Relaxed surfaces of Cs2ZnPb (P42/m)

Miller indices refer to the conventional cell with roughly a = 7.8 Å, c = 12.7 Å. A slab's termination, or an adsorbate's site, needn't be the most stable one. Unless it was free, the lattice is the bulk crystal's, which may come from another functional.

A (001) slab (8 Cs, 4 Pb and 4 Zn atoms), relaxed in r2SCAN:
16
Lattice="7.7358 0 0 0 7.7358 0 0 0 26.6815" pbc="T T F"
Cs 5.4 2.003 8.226
Cs 2.336 5.733 8.226
Zn 0 0 10.214
Pb 1.822 1.945 10.195
Pb 5.914 5.791 10.195
Zn 0 3.868 10.362
Cs 5.343 1.659 12.326
Cs 2.393 6.077 12.326
Cs 1.659 2.393 14.355
Cs 6.077 5.343 14.355
Zn 3.868 0 16.319
Zn 0 0 16.467
Pb 5.791 1.822 16.487
Pb 1.945 5.914 16.487
Cs 2.003 2.336 18.456
Cs 5.733 5.4 18.456

A (100) slab (32 Cs, 16 Pb and 16 Zn atoms), relaxed in r2SCAN:
64
Lattice="12.4181 0 0 0 15.4717 0 0 0 31.8517" pbc="T T F"
Zn 6.209 15.05 8.626
Cs 2.189 5.94 9.536
Cs 10.23 5.94 9.536
Cs 2.22 13.733 9.561
Cs 10.198 13.733 9.561
Pb 0 1.911 10.131
Pb 0 9.607 10.144
Cs 4.113 2.272 10.274
Cs 8.305 2.272 10.274
Pb 6.209 5.905 10.303
Cs 4.066 9.81 10.276
Cs 8.352 9.81 10.276
Pb 6.209 13.259 10.573
Zn 0 15.423 11.942
Zn 0 3.817 11.974
Zn 0 7.636 11.953
Zn 0 11.545 11.961
Zn 6.209 7.688 12.225
Zn 6.209 15.38 12.227
Pb 0 5.724 13.819
Pb 0 13.475 13.782
Cs 4.139 5.307 13.859
Cs 8.279 5.307 13.859
Cs 4.101 13.015 13.936
Cs 8.317 13.015 13.936
Pb 6.209 1.838 14.022
Pb 6.209 9.625 14.066
Cs 2.025 1.673 14.38
Cs 10.393 1.673 14.38
Cs 2.025 9.373 14.371
Cs 10.393 9.373 14.371
Zn 6.209 7.771 15.943
Zn 6.209 15.436 15.909
Cs 2.025 6.063 17.472
Cs 10.393 6.063 17.472
Cs 2.025 13.835 17.48
Cs 10.393 13.835 17.48
Pb 6.209 5.898 17.83
Pb 6.209 13.582 17.786
Cs 4.101 10.192 17.916
Cs 8.317 10.192 17.916
Pb 0 2.011 18.032
Cs 4.139 2.429 17.993
Cs 8.279 2.429 17.993
Pb 0 9.732 18.07
Zn 6.209 0.048 19.627
Zn 6.209 7.827 19.625
Zn 0 0.1 19.899
Zn 0 3.919 19.878
Zn 0 7.785 19.91
Zn 0 11.662 19.89
Pb 6.209 9.948 21.279
Pb 6.209 1.831 21.548
Cs 4.113 5.463 21.578
Cs 8.305 5.463 21.578
Cs 4.066 13.398 21.576
Cs 8.352 13.398 21.576
Pb 0 5.825 21.72
Pb 0 13.6 21.707
Cs 2.189 1.796 22.315
Cs 10.23 1.796 22.315
Cs 2.22 9.475 22.291
Cs 10.198 9.475 22.291
Zn 6.209 8.157 23.226

A (103) slab (24 Cs, 12 Pb and 12 Zn atoms), relaxed in r2SCAN with the first 22 atoms held:
48
Lattice="7.7358 0 0 0 26.321 0 0 0 27.4621" pbc="T T F"
Pb 5.913 1.207 11.796
Pb 5.783 14.286 11.84
Cs 5.365 5.405 11.871
Cs 5.365 22.975 11.912
Cs 6.023 9.623 12.014
Cs 6.023 18.375 11.973
Zn 0 12.68 12.699
Zn 3.868 12.68 12.699
Zn 0 25.84 12.699
Cs 1.713 6.984 13.426
Cs 1.713 15.736 13.385
Cs 2.371 2.384 13.487
Cs 2.371 19.954 13.528
Pb 1.953 11.073 13.559
Pb 1.822 24.152 13.603
Zn 0 22.43 14.524
Pb 5.913 20.707 15.446
Pb 5.783 7.466 15.489
Cs 5.365 24.906 15.52
Cs 6.023 11.554 15.622
Cs 5.365 16.154 15.562
Cs 6.023 2.803 15.664
Cs 1.95 21.658 7.31
Cs 5.364 3.404 8.239
Cs 5.768 16.503 8.305
Pb 5.806 20.957 8.274
Cs 2.953 7.954 8.594
Zn 0.073 19.454 9.171
Zn 7.407 6.507 9.291
Zn 3.853 19.467 9.272
Pb 1.651 4.67 9.826
Cs 1.947 13.769 9.795
Pb 1.956 17.774 9.941
Cs 2.444 0.008 10.088
Zn 0.048 2.846 10.866
Zn 3.833 5.814 16.196
Zn 0.09 19.077 16.193
Zn 0.002 5.876 16.373
Cs 1.94 9.046 17.05
Pb 2.153 17.727 17.115
Pb 1.944 4.304 17.276
Cs 2.441 21.695 17.267
Zn 0.372 15.89 17.734
Cs 1.675 0.581 17.978
Pb 6.752 13.903 18.803
Cs 2.912 13.972 19.058
Cs 5.681 18.334 19.099
Cs 5.584 5.597 19.318

A (103) slab (24 Cs, 12 Pb and 12 Zn atoms), relaxed in r2SCAN with the first 22 atoms held:
48
Lattice="7.7358 0 0 0 26.321 0 0 0 27.4621" pbc="T T F"
Pb 5.913 1.207 11.796
Pb 5.783 14.286 11.84
Cs 5.365 5.405 11.871
Cs 5.365 22.975 11.912
Cs 6.023 9.623 12.014
Cs 6.023 18.375 11.973
Zn 0 12.68 12.699
Zn 3.868 12.68 12.699
Zn 0 25.84 12.699
Cs 1.713 6.984 13.426
Cs 1.713 15.736 13.385
Cs 2.371 2.384 13.487
Cs 2.371 19.954 13.528
Pb 1.953 11.073 13.559
Pb 1.822 24.152 13.603
Zn 0 22.43 14.524
Pb 5.913 20.707 15.446
Pb 5.783 7.466 15.489
Cs 5.365 24.906 15.52
Cs 6.023 11.554 15.622
Cs 5.365 16.154 15.562
Cs 6.023 2.803 15.664
Cs 1.982 21.491 7.101
Cs 5.342 3.387 8.245
Cs 5.793 16.539 8.313
Pb 5.826 20.981 8.256
Cs 2.945 7.963 8.602
Zn 0.096 19.503 9.204
Zn 7.403 6.491 9.278
Zn 3.871 19.504 9.286
Pb 1.651 4.667 9.824
Cs 1.957 13.785 9.792
Pb 1.975 17.79 9.945
Cs 2.433 26.267 10.079
Zn 0.051 2.835 10.855
Zn 3.826 5.823 16.202
Zn 0.103 19.076 16.186
Zn 0.009 5.886 16.379
Cs 1.946 9.099 17.064
Pb 2.156 17.749 17.162
Pb 1.944 4.306 17.286
Cs 2.441 21.707 17.267
Zn 0.404 15.875 17.752
Cs 1.682 0.595 18.025
Pb 6.719 13.886 18.698
Cs 5.712 18.371 19.066
Cs 5.588 5.583 19.316
Cs 2.909 14.151 19.454
